Relaxed crystal structures

Al2SiTe (I-42d), relaxed in HSEsol:
{"group": "I-42d", "cell": {"a": 5.915, "c": 11.838}, "sites": [["Al", "8d", 0.2057, 0.25, 0.125], ["Si", "4a", 0, 0, 0], ["Te", "4b", 0, 0, 0.5]]}

Al31Si16SbTe16 (P2), relaxed in HSEsol:
{"group": "P2", "cell": {"a": 11.901, "b": 11.771, "c": 11.909, "beta": 91.02}, "sites": [["Al", "1a", 0, 0, 0], ["Al", "1a", 0, 0.4972, 0], ["Al", "1b", 0, 0.5046, 0.5], ["Al", "1b", 0, 0.9974, 0.5], ["Al", "1c", 0.5, 0.4618, 0], ["Al", "1c", 0.5, 0.9538, 0], ["Al", "1d", 0.5, 0.4516, 0.5], ["Al", "2e", 0.002, 0.2043, 0.2508], ["Al", "2e", 0.0027, 0.7037, 0.249], ["Al", "2e", 0.2378, 0.9705, 0.785], ["Al", "2e", 0.2472, 0.4764, 0.7737], ["Al", "2e", 0.2476, 0.2266, 0.4836], ["Al", "2e", 0.2505, 0.7244, 0.981], ["Al", "2e", 0.2511, 0.227, 0.9784], ["Al", "2e", 0.2518, 0.4735, 0.276], ["Al", "2e", 0.2524, 0.7272, 0.4812], ["Al", "2e", 0.252, 0.9771, 0.2743], ["Al", "2e", 0.4952, 0.7497, 0.7472], ["Al", "2e", 0.4969, 0.2508, 0.7539], ["Si", "2e", 0.1205, 0.1031, 0.879], ["Si", "2e", 0.1234, 0.6011, 0.8766], ["Si", "2e", 0.1258, 0.0998, 0.3773], ["Si", "2e", 0.1282, 0.6021, 0.3757], ["Si", "2e", 0.3739, 0.8482, 0.8772], ["Si", "2e", 0.3751, 0.3549, 0.8785], ["Si", "2e", 0.3767, 0.344, 0.3766], ["Si", "2e", 0.3787, 0.8494, 0.3776], ["Sb", "1d", 0.5, 0.9902, 0.5], ["Te", "2e", 0.121, 0.3542, 0.6247], ["Te", "2e", 0.1236, 0.8487, 0.6264], ["Te", "2e", 0.1266, 0.3506, 0.1258], ["Te", "2e", 0.1267, 0.852, 0.1256], ["Te", "2e", 0.3459, 0.1124, 0.6548], ["Te", "2e", 0.3741, 0.5977, 0.6256], ["Te", "2e", 0.3753, 0.6023, 0.1308], ["Te", "2e", 0.376, 0.1001, 0.1258]]}

Al31Si16BiTe16 (P2), relaxed in HSEsol:
{"group": "P2", "cell": {"a": 11.901, "b": 11.812, "c": 11.904, "beta": 90.85}, "sites": [["Al", "1a", 0, 0, 0], ["Al", "1a", 0, 0.4976, 0], ["Al", "1b", 0, 0.5039, 0.5], ["Al", "1b", 0, 0.998, 0.5], ["Al", "1c", 0.5, 0.4617, 0], ["Al", "1c", 0.5, 0.9541, 0], ["Al", "1d", 0.5, 0.4523, 0.5], ["Al", "2e", 0.0016, 0.2041, 0.2505], ["Al", "2e", 0.002, 0.704, 0.2491], ["Al", "2e", 0.2393, 0.9711, 0.7835], ["Al", "2e", 0.2463, 0.2283, 0.4823], ["Al", "2e", 0.2477, 0.4764, 0.7735], ["Al", "2e", 0.2503, 0.7249, 0.9804], ["Al", "2e", 0.2512, 0.2268, 0.9784], ["Al", "2e", 0.2512, 0.4741, 0.2751], ["Al", "2e", 0.2509, 0.7256, 0.4805], ["Al", "2e", 0.2509, 0.976, 0.2734], ["Al", "2e", 0.4961, 0.7485, 0.7487], ["Al", "2e", 0.498, 0.2525, 0.7548], ["Si", "2e", 0.1212, 0.1027, 0.8787], ["Si", "2e", 0.1238, 0.6012, 0.8763], ["Si", "2e", 0.1258, 0.1, 0.3767], ["Si", "2e", 0.1269, 0.6015, 0.3752], ["Si", "2e", 0.3741, 0.8489, 0.8769], ["Si", "2e", 0.375, 0.3554, 0.8791], ["Si", "2e", 0.3751, 0.8457, 0.374], ["Si", "2e", 0.3762, 0.3458, 0.3763], ["Bi", "1d", 0.5, 0.9905, 0.5], ["Te", "2e", 0.1206, 0.3548, 0.6248], ["Te", "2e", 0.1239, 0.8492, 0.6259], ["Te", "2e", 0.1262, 0.3506, 0.1255], ["Te", "2e", 0.1256, 0.8519, 0.1249], ["Te", "2e", 0.345, 0.1178, 0.6549], ["Te", "2e", 0.3742, 0.5983, 0.6256], ["Te", "2e", 0.375, 0.602, 0.1294], ["Te", "2e", 0.376, 0.1003, 0.126]]}

Al32Si15CTe16 (P-4), relaxed in HSEsol:
{"group": "P-4", "cell": {"a": 11.759, "c": 11.729}, "sites": [["Al", "4h", 0.1044, 0.3758, 0.125], ["Al", "4h", 0.1049, 0.8735, 0.1255], ["Al", "4h", 0.125, 0.1479, 0.376], ["Al", "4h", 0.1265, 0.6038, 0.8758], ["Al", "4h", 0.126, 0.6458, 0.3749], ["Al", "4h", 0.1536, 0.3757, 0.6317], ["Al", "4h", 0.3547, 0.6256, 0.6277], ["Al", "4h", 0.3937, 0.4163, 0.8962], ["Si", "1a", 0, 0, 0], ["Si", "2g", 0, 0.5, 0.9994], ["Si", "4h", 0.0001, 0.2511, 0.2502], ["Si", "4h", 0.2512, 0.2518, 0.5003], ["Si", "4h", 0.2602, 0.5, 0.7598], ["C", "1c", 0.5, 0.5, 0], ["Te", "1b", 0, 0, 0.5], ["Te", "1d", 0.5, 0.5, 0.5], ["Te", "2g", 0, 0.5, 0.506], ["Te", "4h", 0.0001, 0.7494, 0.7496], ["Te", "4h", 0.2547, 0.256, 0.9989], ["Te", "4h", 0.2554, 0.502, 0.2431]]}

Al32Si16Te15S (P-4), relaxed in HSEsol:
{"group": "P-4", "cell": {"a": 11.777, "c": 11.804}, "sites": [["Al", "4h", 0.1024, 0.1251, 0.1254], ["Al", "4h", 0.1027, 0.6249, 0.1246], ["Al", "4h", 0.126, 0.3536, 0.3746], ["Al", "4h", 0.1277, 0.3969, 0.8721], ["Al", "4h", 0.1276, 0.8505, 0.3754], ["Al", "4h", 0.1475, 0.6253, 0.6253], ["Al", "4h", 0.3644, 0.3863, 0.6143], ["Al", "4h", 0.3755, 0.6037, 0.8747], ["Si", "1a", 0, 0, 0], ["Si", "1c", 0.5, 0.5, 0], ["Si", "2g", 0, 0.5, 0.997], ["Si", "4h", 0.0002, 0.7496, 0.2507], ["Si", "4h", 0.254, 0.2548, 0.5002], ["Si", "4h", 0.2543, 0.5, 0.7465], ["Te", "1b", 0, 0, 0.5], ["Te", "2g", 0, 0.5, 0.5003], ["Te", "4h", 0.0002, 0.2499, 0.7496], ["Te", "4h", 0.2498, 0.2499, 0.0001], ["Te", "4h", 0.2521, 0.501, 0.2521], ["S", "1d", 0.5, 0.5, 0.5]]}

InAl31Si16Te16 (P2), relaxed in HSEsol:
{"group": "P2", "cell": {"a": 11.851, "b": 11.852, "c": 11.859, "beta": 90.02}, "sites": [["In", "1a", 0, 0, 0], ["Al", "1a", 0, 0.509, 0], ["Al", "1b", 0, 0.0534, 0.5], ["Al", "1b", 0, 0.5514, 0.5], ["Al", "1c", 0.5, 0.009, 0], ["Al", "1c", 0.5, 0.5083, 0], ["Al", "1d", 0.5, 0.0533, 0.5], ["Al", "1d", 0.5, 0.5533, 0.5], ["Al", "2e", 0.0217, 0.282, 0.7496], ["Al", "2e", 0.0223, 0.7784, 0.7472], ["Al", "2e", 0.228, 0.5307, 0.7498], ["Al", "2e", 0.2303, 0.0323, 0.7474], ["Al", "2e", 0.2502, 0.2591, 0.4998], ["Al", "2e", 0.2505, 0.3045, 0.0004], ["Al", "2e", 0.2498, 0.759, 0.4993], ["Al", "2e", 0.2533, 0.801, 0.9996], ["Al", "2e", 0.2722, 0.5316, 0.2498], ["Al", "2e", 0.2728, 0.0321, 0.2506], ["Al", "2e", 0.4774, 0.7814, 0.2502], ["Al", "2e", 0.4776, 0.2812, 0.25], ["Si", "2e", 0.1247, 0.157, 0.6247], ["Si", "2e", 0.125, 0.4063, 0.875], ["Si", "2e", 0.1256, 0.6542, 0.6233], ["Si", "2e", 0.1337, 0.8994, 0.8673], ["Si", "2e", 0.3753, 0.4067, 0.1251], ["Si", "2e", 0.375, 0.6562, 0.375], ["Si", "2e", 0.375, 0.9067, 0.1253], ["Si", "2e", 0.3756, 0.1562, 0.3755], ["Te", "2e", 0.1254, 0.4065, 0.375], ["Te", "2e", 0.1249, 0.6567, 0.1247], ["Te", "2e", 0.1248, 0.9064, 0.3746], ["Te", "2e", 0.1288, 0.1608, 0.1292], ["Te", "2e", 0.3751, 0.1566, 0.8753], ["Te", "2e", 0.3752, 0.406, 0.6249], ["Te", "2e", 0.3759, 0.9058, 0.6237], ["Te", "2e", 0.3766, 0.6547, 0.8743]]}

GaAl31Si16Te16 (P2), relaxed in HSEsol:
{"group": "P2", "cell": {"a": 11.828, "b": 11.827, "c": 11.836, "beta": 90.05}, "sites": [["Ga", "1a", 0, 0, 0], ["Al", "1a", 0, 0.4932, 0], ["Al", "1b", 0, 0.4483, 0.5], ["Al", "1b", 0, 0.9485, 0.5], ["Al", "1c", 0.5, 0.493, 0], ["Al", "1c", 0.5, 0.9927, 0], ["Al", "1d", 0.5, 0.4484, 0.5], ["Al", "1d", 0.5, 0.9481, 0.5], ["Al", "2e", 0.0211, 0.7212, 0.249], ["Al", "2e", 0.0215, 0.2207, 0.2502], ["Al", "2e", 0.2276, 0.4708, 0.2499], ["Al", "2e", 0.2279, 0.9693, 0.25], ["Al", "2e", 0.2491, 0.6992, 0.9991], ["Al", "2e", 0.2504, 0.1987, 0.9994], ["Al", "2e", 0.2501, 0.2426, 0.5], ["Al", "2e", 0.2498, 0.7424, 0.4999], ["Al", "2e", 0.2723, 0.4705, 0.7498], ["Al", "2e", 0.2718, 0.9696, 0.7504], ["Al", "2e", 0.478, 0.2203, 0.75], ["Al", "2e", 0.4777, 0.7203, 0.7499], ["Si", "2e", 0.1245, 0.8451, 0.375], ["Si", "2e", 0.1251, 0.3455, 0.375], ["Si", "2e", 0.125, 0.5961, 0.1249], ["Si", "2e", 0.1257, 0.096, 0.1254], ["Si", "2e", 0.375, 0.0953, 0.8747], ["Si", "2e", 0.3752, 0.3454, 0.625], ["Si", "2e", 0.3747, 0.5956, 0.875], ["Si", "2e", 0.3749, 0.8454, 0.6248], ["Te", "2e", 0.1243, 0.8473, 0.876], ["Te", "2e", 0.1252, 0.0954, 0.6251], ["Te", "2e", 0.125, 0.3457, 0.875], ["Te", "2e", 0.125, 0.5955, 0.6251], ["Te", "2e", 0.3747, 0.0953, 0.3748], ["Te", "2e", 0.3749, 0.3456, 0.1251], ["Te", "2e", 0.3749, 0.5954, 0.3749], ["Te", "2e", 0.3751, 0.8453, 0.1247]]}

Al32GeSi15Te16 (P-4), relaxed in HSEsol:
{"group": "P-4", "cell": {"a": 11.831, "c": 11.844}, "sites": [["Al", "4h", 0.1028, 0.375, 0.125], ["Al", "4h", 0.1035, 0.8743, 0.1258], ["Al", "4h", 0.125, 0.1472, 0.3751], ["Al", "4h", 0.1251, 0.6028, 0.875], ["Al", "4h", 0.125, 0.6469, 0.3752], ["Al", "4h", 0.1473, 0.3751, 0.6249], ["Al", "4h", 0.3529, 0.625, 0.6251], ["Al", "4h", 0.3751, 0.3972, 0.875], ["Ge", "1a", 0, 0, 0], ["Si", "1c", 0.5, 0.5, 0], ["Si", "2g", 0, 0.5, 0.9999], ["Si", "4h", 0.0001, 0.2503, 0.2503], ["Si", "4h", 0.2501, 0.2501, 0.5], ["Si", "4h", 0.2501, 0.5, 0.75], ["Te", "1b", 0, 0, 0.5], ["Te", "1d", 0.5, 0.5, 0.5], ["Te", "2g", 0, 0.5, 0.5002], ["Te", "4h", 0, 0.7498, 0.7497], ["Te", "4h", 0.2501, 0.2502, 0], ["Te", "4h", 0.25, 0.5, 0.2499]]}

Al32Si16Te15Se (P-4), relaxed in HSEsol:
{"group": "P-4", "cell": {"a": 11.798, "c": 11.817}, "sites": [["Al", "4h", 0.1026, 0.1251, 0.1252], ["Al", "4h", 0.1028, 0.6249, 0.1248], ["Al", "4h", 0.1256, 0.3533, 0.3748], ["Al", "4h", 0.1266, 0.397, 0.8733], ["Al", "4h", 0.1266, 0.8514, 0.3752], ["Al", "4h", 0.1473, 0.6252, 0.6252], ["Al", "4h", 0.3598, 0.3818, 0.6185], ["Al", "4h", 0.3753, 0.6034, 0.8748], ["Si", "1a", 0, 0, 0], ["Si", "1c", 0.5, 0.5, 0], ["Si", "2g", 0, 0.5, 0.9982], ["Si", "4h", 0.0001, 0.7497, 0.2504], ["Si", "4h", 0.2523, 0.2528, 0.5001], ["Si", "4h", 0.2526, 0.5, 0.7479], ["Te", "1b", 0, 0, 0.5], ["Te", "2g", 0, 0.5, 0.5002], ["Te", "4h", 0.0001, 0.2499, 0.7498], ["Te", "4h", 0.2499, 0.25, 0.0001], ["Te", "4h", 0.2513, 0.5006, 0.2513], ["Se", "1d", 0.5, 0.5, 0.5]]}
